Relaxed structures from a DFT study of SiI3CH2CHCH2 adsorbed on Si-terminated NiSi2(111)

They can include metastable forms and reference structures, such as a clean host or a free molecule. Learned potentials proposed many of the starting structures, and made any amorphous part.

A slab (C3H5I3Ni36Si73), relaxed in rev-vdW-DF2 with the first 54 atoms held:
120
Lattice="11.5344 0 0 -5.7672 9.9891 0 0 0 30" pbc="T T F"
Si 0 2.22 6
Si 3.845 2.22 6
Si 7.69 2.22 6
Si -1.922 5.55 6
Si 1.922 5.55 6
Si 5.767 5.55 6
Si -3.845 8.879 6
Si 0 8.879 6
Si 3.845 8.879 6
Ni 1.922 1.11 6.785
Ni 5.767 1.11 6.785
Ni 9.612 1.11 6.785
Ni 0 4.44 6.785
Ni 3.845 4.44 6.785
Ni 7.69 4.44 6.785
Ni -1.922 7.769 6.785
Ni 1.922 7.769 6.785
Ni 5.767 7.769 6.785
Si 0 0 7.57
Si 3.845 0 7.57
Si 7.69 0 7.57
Si -1.922 3.33 7.57
Si 1.922 3.33 7.57
Si 5.767 3.33 7.57
Si -3.845 6.659 7.57
Si 0 6.659 7.57
Si 3.845 6.659 7.57
Si 1.922 1.11 9.139
Si 5.767 1.11 9.139
Si 9.612 1.11 9.139
Si 0 4.44 9.139
Si 3.845 4.44 9.139
Si 7.69 4.44 9.139
Si -1.922 7.769 9.139
Si 1.922 7.769 9.139
Si 5.767 7.769 9.139
Ni 0 0 9.924
Ni 3.845 0 9.924
Ni 7.69 0 9.924
Ni -1.922 3.33 9.924
Ni 1.922 3.33 9.924
Ni 5.767 3.33 9.924
Ni -3.845 6.659 9.924
Ni 0 6.659 9.924
Ni 3.845 6.659 9.924
Si 0 2.22 10.709
Si 3.845 2.22 10.709
Si 7.69 2.22 10.709
Si -1.922 5.55 10.709
Si 1.922 5.55 10.709
Si 5.767 5.55 10.709
Si -3.845 8.879 10.709
Si 0 8.879 10.709
Si 3.845 8.879 10.709
Si -1.889 3.313 12.27
Si 1.953 3.307 12.283
Si 5.801 3.308 12.281
Si -3.825 6.642 12.274
Si 0.045 6.643 12.276
Si 3.875 6.63 12.281
Si -1.891 9.976 12.276
Si 1.978 9.969 12.27
Si 5.779 9.964 12.271
Ni -3.84 8.871 13.043
Ni 0.067 8.875 13.032
Ni 0.019 2.193 13.055
Ni 3.88 2.196 13.063
Ni 7.74 2.198 13.055
Ni -1.888 5.529 13.055
Ni 1.952 5.526 13.066
Ni 5.805 5.528 13.064
Ni 3.88 8.832 13.102
Si -1.883 7.771 13.708
Si 0.035 4.412 13.839
Si 7.727 4.414 13.844
Si 1.947 1.096 13.853
Si 5.819 1.096 13.853
Si 9.648 1.069 13.87
Si 3.881 4.421 13.863
Si 1.95 7.732 13.907
Si 5.813 7.731 13.91
Si 0.027 2.186 15.438
Si 3.903 2.178 15.449
Si 7.772 2.196 15.439
Si -1.865 5.56 15.432
Si -3.825 8.867 15.447
Si 0.09 8.875 15.433
Si 1.97 5.503 15.481
Si 5.825 5.498 15.472
Si 3.898 8.787 15.498
Ni -1.86 7.857 15.912
Ni 0.03 4.408 16.129
Ni 7.767 4.412 16.137
Ni 9.667 1.029 16.18
Ni 1.947 1.102 16.161
Ni 5.859 1.109 16.162
Ni 3.9 4.388 16.162
Ni 1.932 7.691 16.238
Ni 5.859 7.687 16.242
Si -1.87 3.281 16.894
Si 1.949 3.31 16.877
Si 5.847 3.317 16.898
Si 3.898 6.604 16.943
Si -5.699 9.929 16.906
Si 1.96 9.931 16.896
Si -1.862 9.972 16.855
Si -3.597 6.634 16.956
Si -0.148 6.636 16.991
C -1.109 6.642 18.738
C -2.681 6.775 18.669
H -2.97 7.785 19.012
H -0.383 8.688 19.081
H -0.88 5.648 19.162
H -3.127 6.056 19.378
C -0.541 7.751 19.649
I 2.138 5.298 19.907
H -1.271 7.998 20.442
I 2.664 9.255 20.389
Si 1.043 7.396 20.627
I 0.468 7.169 23.015

A slab (C3H5I3Ni36Si73), relaxed in rev-vdW-DF2 with the first 54 atoms held:
120
Lattice="11.5344 0 0 -5.7672 9.9891 0 0 0 30" pbc="T T F"
Si 0 2.22 6
Si 3.845 2.22 6
Si 7.69 2.22 6
Si -1.922 5.55 6
Si 1.922 5.55 6
Si 5.767 5.55 6
Si -3.845 8.879 6
Si 0 8.879 6
Si 3.845 8.879 6
Ni 1.922 1.11 6.785
Ni 5.767 1.11 6.785
Ni 9.612 1.11 6.785
Ni 0 4.44 6.785
Ni 3.845 4.44 6.785
Ni 7.69 4.44 6.785
Ni -1.922 7.769 6.785
Ni 1.922 7.769 6.785
Ni 5.767 7.769 6.785
Si 0 0 7.57
Si 3.845 0 7.57
Si 7.69 0 7.57
Si -1.922 3.33 7.57
Si 1.922 3.33 7.57
Si 5.767 3.33 7.57
Si -3.845 6.659 7.57
Si 0 6.659 7.57
Si 3.845 6.659 7.57
Si 1.922 1.11 9.139
Si 5.767 1.11 9.139
Si 9.612 1.11 9.139
Si 0 4.44 9.139
Si 3.845 4.44 9.139
Si 7.69 4.44 9.139
Si -1.922 7.769 9.139
Si 1.922 7.769 9.139
Si 5.767 7.769 9.139
Ni 0 0 9.924
Ni 3.845 0 9.924
Ni 7.69 0 9.924
Ni -1.922 3.33 9.924
Ni 1.922 3.33 9.924
Ni 5.767 3.33 9.924
Ni -3.845 6.659 9.924
Ni 0 6.659 9.924
Ni 3.845 6.659 9.924
Si 0 2.22 10.709
Si 3.845 2.22 10.709
Si 7.69 2.22 10.709
Si -1.922 5.55 10.709
Si 1.922 5.55 10.709
Si 5.767 5.55 10.709
Si -3.845 8.879 10.709
Si 0 8.879 10.709
Si 3.845 8.879 10.709
Si 0.035 0.001 12.269
Si -1.898 3.314 12.28
Si 1.943 3.294 12.271
Si 5.796 3.312 12.282
Si -3.817 6.644 12.28
Si 0.029 6.631 12.276
Si 3.88 6.638 12.276
Si -1.888 9.969 12.27
Si 1.96 9.98 12.276
Ni 1.951 5.495 13.041
Ni 3.903 8.88 13.039
Ni 0.014 2.211 13.097
Ni 3.872 2.186 13.061
Ni 7.719 2.199 13.065
Ni -1.889 5.533 13.059
Ni 5.798 5.534 13.063
Ni -3.811 8.875 13.05
Ni 0.034 8.862 13.059
Si 1.977 7.738 13.716
Si -1.894 7.753 13.828
Si 1.942 1.098 13.867
Si 5.801 1.091 13.861
Si 9.63 1.089 13.907
Si 0.025 4.432 13.905
Si 3.882 4.403 13.851
Si 7.727 4.417 13.861
Si 5.811 7.758 13.853
Si 3.892 2.162 15.446
Si 1.987 5.473 15.438
Si 5.815 5.525 15.45
Si 0.096 8.829 15.441
Si -3.784 8.866 15.431
Si 3.931 8.865 15.445
Si 0.005 2.215 15.486
Si 7.724 2.192 15.48
Si -1.88 5.535 15.469
Ni 2.077 7.678 15.923
Ni -1.862 7.757 16.11
Ni 1.934 1.1 16.176
Ni 5.819 1.054 16.169
Ni 9.603 1.065 16.233
Ni 3.911 4.364 16.159
Ni 7.731 4.42 16.157
Ni 0.035 4.463 16.236
Ni 5.856 7.752 16.161
Si -1.886 3.307 16.921
Si 1.959 3.324 16.902
Si 5.822 3.274 16.893
Si -3.767 6.646 16.893
Si 3.908 6.619 16.862
Si -5.749 9.959 16.896
Si -1.892 9.965 16.885
Si 0.16 6.783 16.95
Si 1.88 9.778 17.024
C 0.474 7.667 18.661
C 1.528 8.835 18.742
H 2.514 8.367 18.918
H -0.515 8.053 18.957
H 0.754 6.904 19.411
H 6.089 0.398 19.721
I 8.189 3.082 20.009
C 1.154 9.699 19.959
I 4.735 9.793 20.477
Si 8.246 0.745 20.819
H 0.79 9.04 20.77
I 7.752 0.777 23.235

A slab (C3H5I3Ni36Si73), relaxed in rev-vdW-DF2 with the first 54 atoms held:
120
Lattice="11.5344 0 0 -5.7672 9.9891 0 0 0 30" pbc="T T F"
Si 0 2.22 6
Si 3.845 2.22 6
Si 7.69 2.22 6
Si -1.922 5.55 6
Si 1.922 5.55 6
Si 5.767 5.55 6
Si -3.845 8.879 6
Si 0 8.879 6
Si 3.845 8.879 6
Ni 1.922 1.11 6.785
Ni 5.767 1.11 6.785
Ni 9.612 1.11 6.785
Ni 0 4.44 6.785
Ni 3.845 4.44 6.785
Ni 7.69 4.44 6.785
Ni -1.922 7.769 6.785
Ni 1.922 7.769 6.785
Ni 5.767 7.769 6.785
Si 0 0 7.57
Si 3.845 0 7.57
Si 7.69 0 7.57
Si -1.922 3.33 7.57
Si 1.922 3.33 7.57
Si 5.767 3.33 7.57
Si -3.845 6.659 7.57
Si 0 6.659 7.57
Si 3.845 6.659 7.57
Si 1.922 1.11 9.139
Si 5.767 1.11 9.139
Si 9.612 1.11 9.139
Si 0 4.44 9.139
Si 3.845 4.44 9.139
Si 7.69 4.44 9.139
Si -1.922 7.769 9.139
Si 1.922 7.769 9.139
Si 5.767 7.769 9.139
Ni 0 0 9.924
Ni 3.845 0 9.924
Ni 7.69 0 9.924
Ni -1.922 3.33 9.924
Ni 1.922 3.33 9.924
Ni 5.767 3.33 9.924
Ni -3.845 6.659 9.924
Ni 0 6.659 9.924
Ni 3.845 6.659 9.924
Si 0 2.22 10.709
Si 3.845 2.22 10.709
Si 7.69 2.22 10.709
Si -1.922 5.55 10.709
Si 1.922 5.55 10.709
Si 5.767 5.55 10.709
Si -3.845 8.879 10.709
Si 0 8.879 10.709
Si 3.845 8.879 10.709
Si -1.891 3.311 12.268
Si 1.96 3.322 12.275
Si 5.804 3.337 12.272
Si -3.825 6.626 12.269
Si 0.029 6.643 12.281
Si 3.87 6.646 12.28
Si -5.741 9.957 12.275
Si -1.884 9.968 12.277
Si 1.952 9.973 12.282
Ni 3.905 2.224 13.037
Ni -3.816 8.824 13.037
Ni 0.029 2.2 13.051
Ni 7.723 2.216 13.051
Ni -1.898 5.518 13.056
Ni 1.953 5.53 13.064
Ni 5.784 5.55 13.105
Ni 0.032 8.861 13.066
Ni 3.878 8.861 13.067
Si 1.974 1.078 13.698
Si 9.639 1.091 13.837
Si 0.031 4.421 13.843
Si 5.814 1.097 13.851
Si 3.868 4.424 13.899
Si 7.709 4.429 13.87
Si -1.887 7.733 13.852
Si 1.961 7.748 13.871
Si 5.795 7.769 13.921
Si 0.088 2.159 15.425
Si 3.938 2.21 15.438
Si 7.753 2.211 15.433
Si -1.876 5.495 15.439
Si -3.78 8.802 15.439
Si 1.961 5.529 15.474
Si 5.77 5.565 15.501
Si 0.05 8.852 15.455
Si 3.889 8.86 15.485
Ni 2.081 1.014 15.899
Ni 9.672 1.096 16.124
Ni 0.049 4.382 16.137
Ni 5.858 1.094 16.158
Ni 3.846 4.41 16.222
Ni 7.701 4.437 16.178
Ni -1.854 7.691 16.16
Ni 1.963 7.746 16.176
Ni 5.808 7.812 16.261
Si 1.901 3.133 16.929
Si -1.888 3.311 16.878
Si 5.787 3.301 16.898
Si 0.056 6.592 16.896
Si -3.805 6.66 16.906
Si -1.86 9.947 16.858
Si 1.999 9.978 16.893
Si 0.177 0.167 17
Si 3.88 6.643 16.955
C 0.539 1.117 18.686
C 1.607 2.262 18.666
H 2.599 1.785 18.797
H -0.438 1.526 18.992
H 0.822 0.371 19.448
H 1.655 4.335 19.448
C 1.388 3.313 19.779
H 0.332 3.361 20.093
I 4.825 3.108 20.588
Si 2.455 3.047 21.306
I 2.019 0.863 22.356
I 2.032 4.862 22.91
